Relaxed structures from a DFT study of AlCpCl adsorbed on Al/Co-terminated CoAl(110)

They can include metastable forms and reference structures, such as a clean host or a free molecule. Learned potentials proposed many of the starting structures, and made any amorphous part.

A slab (Al33C5ClCo32H5), relaxed in rev-vdW-DF2 with the first 32 atoms held:
76
Lattice="9.8332 0 0 -3.2777 9.2708 0 0 0 22.5" pbc="T T F"
Al 0 0 6
Co 2.458 0 6
Al 4.917 0 6
Co 7.375 0 6
Co -0.819 2.318 6
Al 1.639 2.318 6
Co 4.097 2.318 6
Al 6.555 2.318 6
Al -1.639 4.635 6
Co 0.819 4.635 6
Al 3.278 4.635 6
Co 5.736 4.635 6
Co -2.458 6.953 6
Al 0 6.953 6
Co 2.458 6.953 6
Al 4.917 6.953 6
Co 0.819 1.159 8.007
Al 3.278 1.159 8.007
Co 5.736 1.159 8.007
Al 8.194 1.159 8.007
Al 0 3.477 8.007
Co 2.458 3.477 8.007
Al 4.917 3.477 8.007
Co 7.375 3.477 8.007
Co -0.819 5.794 8.007
Al 1.639 5.794 8.007
Co 4.097 5.794 8.007
Al 6.555 5.794 8.007
Al -1.639 8.112 8.007
Co 0.819 8.112 8.007
Al 3.278 8.112 8.007
Co 5.736 8.112 8.007
Al 0.001 0.002 9.992
Al 4.909 0.006 9.999
Co 7.368 0.004 9.982
Al 1.649 2.311 10.02
Co 4.103 2.321 9.992
Al 6.556 2.319 10.041
Co 9 2.322 10.018
Co 0.811 4.647 10.018
Al 3.277 4.634 9.993
Co 5.75 4.627 10.017
Co -2.445 6.943 10.017
Al 0 6.952 10.04
Co 2.453 6.959 9.982
Al 4.907 6.96 10.013
Co -0.82 9.265 9.992
Al -1.629 4.629 10.053
Co 0.8 1.118 11.929
Co 5.698 1.137 11.933
Co 2.49 3.509 11.93
Co 4.078 5.797 11.941
Co 5.728 8.13 11.939
Co 0.828 8.156 11.933
Al 6.563 5.79 12.047
Al 8.173 1.126 12.104
Al 3.251 1.178 12.134
Al 0.058 3.436 12.057
Al 4.923 3.498 12.119
Co 7.4 3.477 12.089
Co -0.81 5.771 12.088
Al 1.664 5.826 12.103
Al -1.656 8.1 12.119
Al 3.267 8.121 12.099
Al 5.132 6.806 13.877
C 8.301 3.642 13.962
C 6.923 4.077 14.022
C -0.665 4.863 13.96
C -1.53 6.022 14.021
C 6.878 5.57 14.294
H 8.639 2.733 14.467
H 6.184 3.446 14.526
H 0.306 4.845 14.465
H -1.178 6.927 14.524
H 6.629 5.749 15.36
Cl 4.368 7.363 15.796

A slab (Al33C5ClCo32H5), relaxed in rev-vdW-DF2 with the first 32 atoms held:
76
Lattice="9.8332 0 0 -3.2777 9.2708 0 0 0 22.5" pbc="T T F"
Al 0 0 6
Co 2.458 0 6
Al 4.917 0 6
Co 7.375 0 6
Co -0.819 2.318 6
Al 1.639 2.318 6
Co 4.097 2.318 6
Al 6.555 2.318 6
Al -1.639 4.635 6
Co 0.819 4.635 6
Al 3.278 4.635 6
Co 5.736 4.635 6
Co -2.458 6.953 6
Al 0 6.953 6
Co 2.458 6.953 6
Al 4.917 6.953 6
Co 0.819 1.159 8.007
Al 3.278 1.159 8.007
Co 5.736 1.159 8.007
Al 8.194 1.159 8.007
Al 0 3.477 8.007
Co 2.458 3.477 8.007
Al 4.917 3.477 8.007
Co 7.375 3.477 8.007
Co -0.819 5.794 8.007
Al 1.639 5.794 8.007
Co 4.097 5.794 8.007
Al 6.555 5.794 8.007
Al -1.639 8.112 8.007
Co 0.819 8.112 8.007
Al 3.278 8.112 8.007
Co 5.736 8.112 8.007
Co 7.367 0.011 10.018
Al 1.63 2.324 10.013
Co 4.11 2.307 10.017
Al 6.555 2.316 10.041
Co 9.008 2.323 9.982
Co 0.813 4.638 9.982
Al 3.279 4.636 9.993
Co 5.735 4.629 9.992
Al 8.187 4.64 9.999
Al 4.926 6.946 10.02
Co -2.453 6.955 9.992
Al 0.001 6.953 10.04
Co 2.445 6.957 10.018
Co -0.805 9.262 10.017
Al 6.554 9.269 9.993
Al 1.648 9.264 10.053
Co 0.801 1.16 11.94
Co 2.45 3.493 11.941
Co 7.383 3.519 11.933
Co -0.857 5.771 11.933
Co 4.078 5.753 11.93
Co 5.768 8.143 11.929
Al 3.286 1.152 12.047
Co 5.745 1.133 12.088
Al 8.22 1.19 12.103
Al -0.011 3.484 12.099
Al 4.9 3.463 12.119
Al 1.618 5.76 12.103
Al 6.529 5.812 12.134
Al -1.633 8.132 12.118
Co 0.845 8.109 12.086
Al 3.336 8.071 12.057
Al 1.851 2.163 13.877
C 5.889 0.221 13.961
C 5.023 1.379 14.023
C 1.746 8.271 13.96
C 0.367 8.704 14.02
C 3.599 0.926 14.293
H 6.86 0.203 14.465
H 5.375 2.284 14.527
H 2.084 7.36 14.465
H -0.371 8.071 14.523
H 3.347 1.103 15.359
Cl 1.077 2.699 15.798

A slab (Al33C5ClCo32H5), relaxed in rev-vdW-DF2 with the first 32 atoms held:
76
Lattice="9.8332 0 0 -3.2777 9.2708 0 0 0 22.5" pbc="T T F"
Al 0 0 6
Co 2.458 0 6
Al 4.917 0 6
Co 7.375 0 6
Co -0.819 2.318 6
Al 1.639 2.318 6
Co 4.097 2.318 6
Al 6.555 2.318 6
Al -1.639 4.635 6
Co 0.819 4.635 6
Al 3.278 4.635 6
Co 5.736 4.635 6
Co -2.458 6.953 6
Al 0 6.953 6
Co 2.458 6.953 6
Al 4.917 6.953 6
Co 0.819 1.159 8.007
Al 3.278 1.159 8.007
Co 5.736 1.159 8.007
Al 8.194 1.159 8.007
Al 0 3.477 8.007
Co 2.458 3.477 8.007
Al 4.917 3.477 8.007
Co 7.375 3.477 8.007
Co -0.819 5.794 8.007
Al 1.639 5.794 8.007
Co 4.097 5.794 8.007
Al 6.555 5.794 8.007
Al -1.639 8.112 8.007
Co 0.819 8.112 8.007
Al 3.278 8.112 8.007
Co 5.736 8.112 8.007
Co 2.449 0.014 9.989
Al 4.924 0 9.999
Co -0.804 2.307 9.987
Al 1.649 2.333 10.045
Co 4.082 2.334 10.016
Al 6.567 2.311 10.006
Co 0.838 4.632 10.019
Co 5.711 4.643 10.001
Al 8.189 4.636 9.993
Co 2.474 6.931 10.019
Al 4.914 6.945 10.043
Al -0.005 6.963 10.004
Co 7.37 6.959 9.986
Co 4.106 9.265 9.994
Al 6.55 9.26 9.998
Al 3.271 4.631 10.081
Co 0.812 1.14 11.943
Co 5.757 1.15 11.933
Co 7.377 3.486 11.909
Co -0.836 5.801 11.914
Co 0.837 8.12 11.904
Co 5.764 8.132 11.938
Al -0.06 3.494 12.043
Al 3.325 1.118 12.067
Al 4.983 3.45 12.071
Al 1.572 5.837 12.135
Co 4.102 5.761 12.11
Al 6.587 5.797 12.069
Al -1.609 8.126 12.146
Al 3.283 8.119 12.084
Al 8.204 1.179 12.16
Co 2.446 3.47 12.227
Al 1.411 2.018 13.905
C 4.048 4.736 13.954
C 3.849 6.163 14.147
C 2.762 4.034 14.274
H 4.974 4.266 14.315
H 4.647 6.824 14.494
C 2.475 6.334 14.625
C 1.844 5.119 14.693
H 2.022 7.294 14.876
H 0.812 4.962 15.01
H 2.923 3.272 15.058
Cl 1.045 1.732 15.98
